Relaxed structures: MgCuInTe3

In MgCuInTe3, one In atom in 6 was replaced by Ga or Cd. All runs used one cell of 36 atoms, in which the atoms and the lattice relaxed.

MgCuInTe3 (Cm), relaxed in r2SCAN (VASP):
{"group": "Cm", "cell": {"a": 14.807, "b": 4.467, "c": 6.302, "beta": 115.15}, "sites": [["Cu", "2a", 0.0007, 0, 0.0016], ["In", "2a", 0.164, 0.5, 0.6909], ["Mg", "2a", 0.3393, 0, 0.3541], ["Te", "2a", 0.1584, 0, 0.4042], ["Te", "2a", 0.3453, 0.5, 0.0962], ["Te", "2a", 0.4993, 0, 0.794]]}

MgCuInTe3 (Cm), relaxed in LDA (SIESTA):
{"group": "Cm", "cell": {"a": 14.614, "b": 4.407, "c": 6.206, "beta": 115.11}, "sites": [["Cu", "2a", 0.0006, 0, 0.0012], ["In", "2a", 0.1638, 0.5, 0.6902], ["Mg", "2a", 0.3397, 0, 0.3557], ["Te", "2a", 0.1569, 0, 0.3997], ["Te", "2a", 0.3466, 0.5, 0.0952], ["Te", "2a", 0.4994, 0, 0.799]]}

Ga substituting for In in MgCuInTe3 (Cm), 1 in 6, relaxed in r2SCAN (VASP):
36
Lattice="4.7068 -6.676 5.6814 -4.7068 -6.676 -5.6814 5.3509 0 -11.3734" pbc="T T T"
Te 1.991 -6.676 -14.764
Te 2.766 -8.903 -10.886
Te 2.766 -4.449 -10.886
In 1.961 -11.124 -9.3
In 1.962 -6.676 -9.303
In 1.961 -2.228 -9.3
Te 6.54 -8.886 -9.107
Te -0.834 -6.676 -9.067
Te 6.54 -4.466 -9.107
Mg 5.927 -11.127 -7.569
Mg 5.927 -2.225 -7.569
Mg 5.938 -6.676 -7.527
Te 3.239 -11.112 -6.839
Te 3.248 -6.676 -6.839
Te 3.239 -2.24 -6.839
Cu 2.639 -8.888 -5.65
Cu -4.669 -6.676 -5.648
Cu 2.639 -4.464 -5.65
Te 7.518 -6.676 -5.176
Te 0.076 -8.792 -5.108
Te 0.076 -4.56 -5.108
In -0.717 -11.107 -3.627
Ga -0.714 -6.676 -3.627
In -0.717 -2.245 -3.627
Te 3.876 -8.917 -3.353
Te 3.876 -4.435 -3.353
Mg 3.204 -6.676 -1.858
Mg 3.255 -11.151 -1.81
Mg 3.255 -2.201 -1.81
Te 0.478 -6.676 -1.295
Te 0.559 -11.127 -1.164
Te 0.559 -2.225 -1.164
Cu -0.03 -8.877 -0.046
Cu 7.361 -6.676 -0.015
Cu -0.03 -4.475 -0.046
Te 4.793 -6.676 0.477

Ga substituting for In in MgCuInTe3 (Cm), 1 in 6, relaxed in PBEsol (VASP):
36
Lattice="4.6776 -6.6324 5.6469 -4.6776 -6.6324 -5.6469 5.321 0 -11.3071" pbc="T T T"
Te 1.978 -6.632 -14.693
Te 2.773 -8.846 -10.823
Te 2.773 -4.419 -10.823
In 1.954 -6.632 -9.251
In 1.95 -11.053 -9.247
In 1.95 -2.212 -9.247
Te 6.492 -8.826 -9.074
Te 6.492 -4.439 -9.074
Te -0.834 -6.632 -9.034
Mg 5.886 -11.054 -7.521
Mg 5.904 -6.632 -7.472
Mg 5.886 -2.211 -7.521
Te 3.203 -11.038 -6.779
Te 3.216 -6.632 -6.782
Te 3.203 -2.227 -6.779
Cu 2.617 -8.829 -5.625
Cu -4.629 -6.632 -5.615
Cu 2.617 -4.436 -5.625
Te 0.095 -8.736 -5.075
Te 7.504 -6.632 -5.144
Te 0.095 -4.529 -5.075
In -0.715 -11.037 -3.605
Ga -0.702 -6.632 -3.601
In -0.715 -2.228 -3.605
Te 3.844 -8.858 -3.359
Te 3.844 -4.407 -3.359
Mg 3.236 -11.076 -1.797
Mg 3.185 -6.632 -1.842
Mg 3.236 -2.188 -1.797
Te 0.466 -6.632 -1.262
Te 0.544 -11.054 -1.141
Te 0.544 -2.21 -1.141
Cu -0.028 -8.823 -0.049
Cu 7.319 -6.632 -0.019
Cu -0.028 -4.442 -0.049
Te 4.788 -6.632 0.475

Ga substituting for In in MgCuInTe3 (Cm), 1 in 6, relaxed in LDA (SIESTA):
36
Lattice="4.6495 -6.5882 5.6028 -4.6495 -6.5882 -5.6028 5.2654 0 -11.1993" pbc="T T T"
Te 1.94 -6.588 -14.559
Te 2.739 -8.788 -10.732
Te 2.739 -4.388 -10.732
In 1.923 -10.979 -9.161
In 1.929 -6.588 -9.169
In 1.923 -2.198 -9.161
Te 6.428 -8.765 -8.984
Te -0.843 -6.588 -8.952
Te 6.428 -4.411 -8.984
Mg 5.825 -10.979 -7.448
Mg 5.848 -6.588 -7.393
Mg 5.825 -2.197 -7.448
Te 3.17 -10.964 -6.708
Te 3.183 -6.588 -6.713
Te 3.17 -2.212 -6.708
Cu 2.594 -8.771 -5.573
Cu -4.603 -6.588 -5.567
Cu 2.594 -4.406 -5.573
Te 7.443 -6.588 -5.092
Te 0.095 -8.682 -5.04
Te 0.095 -4.494 -5.04
In -0.711 -10.965 -3.575
Ga -0.698 -6.588 -3.575
In -0.711 -2.211 -3.575
Te 3.804 -8.797 -3.323
Te 3.804 -4.379 -3.323
Mg 3.205 -11 -1.775
Mg 3.15 -6.588 -1.818
Mg 3.205 -2.176 -1.775
Te 0.458 -6.588 -1.244
Te 0.538 -10.982 -1.122
Te 0.538 -2.194 -1.122
Cu -0.025 -8.764 -0.046
Cu 7.269 -6.588 -0.007
Cu -0.025 -4.413 -0.046
Te 4.758 -6.588 0.468

Cd substituting for In in MgCuInTe3 (Cm), 1 in 6, relaxed in r2SCAN (VASP):
36
Lattice="4.7339 -6.6459 5.7261 -4.7339 -6.6459 -5.7261 5.3882 0 -11.4683" pbc="T T T"
Te 1.856 -6.646 -14.889
Cu 5.397 -8.854 -11.436
Cu 5.397 -4.438 -11.436
Te 2.807 -8.861 -10.964
Te 2.807 -4.431 -10.964
In 1.957 -11.073 -9.379
In 1.963 -6.646 -9.384
In 1.957 -2.218 -9.379
Te 6.615 -8.874 -9.129
Te -0.838 -6.646 -9.139
Te 6.615 -4.418 -9.129
Mg 5.968 -11.118 -7.608
Mg 5.952 -6.646 -7.603
Mg 5.968 -2.173 -7.608
Te 3.267 -11.079 -6.921
Te 3.252 -6.646 -6.918
Te 3.267 -2.213 -6.921
Cu 2.654 -8.87 -5.733
Cu 10.087 -6.646 -5.713
Cu 2.654 -4.421 -5.733
Te 0.105 -8.854 -5.245
Te 7.508 -6.646 -5.246
Te 0.105 -4.437 -5.245
In -0.704 -11.041 -3.681
In -0.704 -2.251 -3.681
Cd -0.729 -6.646 -3.632
Te 3.889 -8.853 -3.431
Te 3.889 -4.438 -3.431
Mg 3.279 -11.061 -1.836
Mg 3.246 -6.646 -1.834
Mg 3.279 -2.231 -1.836
Te 0.559 -11.077 -1.187
Te 0.575 -6.646 -1.172
Te 0.559 -2.215 -1.187
Cu 7.41 -6.646 0.003
Te 4.848 -6.646 0.504

Cd substituting for In in MgCuInTe3 (Cm), 1 in 6, relaxed in PBEsol (VASP):
36
Lattice="4.6904 -6.6103 5.6794 -4.6904 -6.6103 -5.6794 5.3526 0 -11.3862" pbc="T T T"
Te 1.858 -6.61 -14.804
Cu 5.361 -8.806 -11.357
Cu 5.361 -4.415 -11.357
Te 2.819 -8.815 -10.882
Te 2.819 -4.406 -10.882
In 1.951 -11.015 -9.312
In 1.958 -6.61 -9.32
In 1.951 -2.206 -9.312
Te 6.56 -8.827 -9.086
Te -0.834 -6.61 -9.089
Te 6.56 -4.393 -9.086
Mg 5.925 -11.062 -7.555
Mg 5.907 -6.61 -7.55
Mg 5.925 -2.159 -7.555
Te 3.234 -11.02 -6.849
Te 3.216 -6.61 -6.847
Te 3.234 -2.201 -6.849
Cu 2.634 -8.822 -5.699
Cu 10.008 -6.61 -5.689
Cu 2.634 -4.399 -5.699
Te 0.126 -8.796 -5.196
Te 7.477 -6.61 -5.21
Te 0.126 -4.425 -5.196
In -0.688 -10.981 -3.647
Cd -0.714 -6.61 -3.608
In -0.688 -2.239 -3.647
Te 3.849 -8.805 -3.429
Te 3.849 -4.416 -3.429
Mg 3.249 -11.001 -1.824
Mg 3.208 -6.61 -1.822
Mg 3.249 -2.22 -1.824
Te 0.542 -11.017 -1.151
Te 0.542 -2.204 -1.151
Te 0.544 -6.61 -1.148
Cu 7.345 -6.61 -0.007
Te 4.824 -6.61 0.497

Cd substituting for In in MgCuInTe3 (Cm), 1 in 6, relaxed in LDA (SIESTA):
36
Lattice="4.6635 -6.5599 5.6323 -4.6635 -6.5599 -5.6323 5.2957 0 -11.2701" pbc="T T T"
Te 1.849 -6.56 -14.681
Cu 5.295 -8.743 -11.234
Cu 5.295 -4.377 -11.234
Te 2.777 -8.748 -10.781
Te 2.777 -4.372 -10.781
In 1.921 -10.932 -9.216
In 1.924 -6.56 -9.224
In 1.921 -2.188 -9.216
Te 6.497 -8.763 -8.992
Te -0.853 -6.56 -9
Te 6.497 -4.356 -8.992
Mg 5.872 -10.988 -7.483
Mg 5.851 -6.56 -7.474
Mg 5.872 -2.132 -7.483
Te 3.209 -10.939 -6.775
Te 3.189 -6.56 -6.771
Te 3.209 -2.18 -6.775
Cu 2.629 -8.757 -5.636
Cu 9.921 -6.56 -5.624
Cu 2.629 -4.363 -5.636
Te 7.413 -6.56 -5.157
Te 0.134 -8.714 -5.149
Te 0.134 -4.406 -5.149
In -0.685 -10.895 -3.624
Cd -0.7 -6.56 -3.583
In -0.685 -2.225 -3.624
Te 3.809 -8.743 -3.377
Te 3.809 -4.377 -3.377
Mg 3.216 -10.924 -1.784
Mg 3.148 -6.56 -1.803
Mg 3.216 -2.195 -1.784
Te 0.53 -10.932 -1.138
Te 0.509 -6.56 -1.138
Te 0.53 -2.188 -1.138
Cu 7.286 -6.56 0.007
Te 4.783 -6.56 0.478
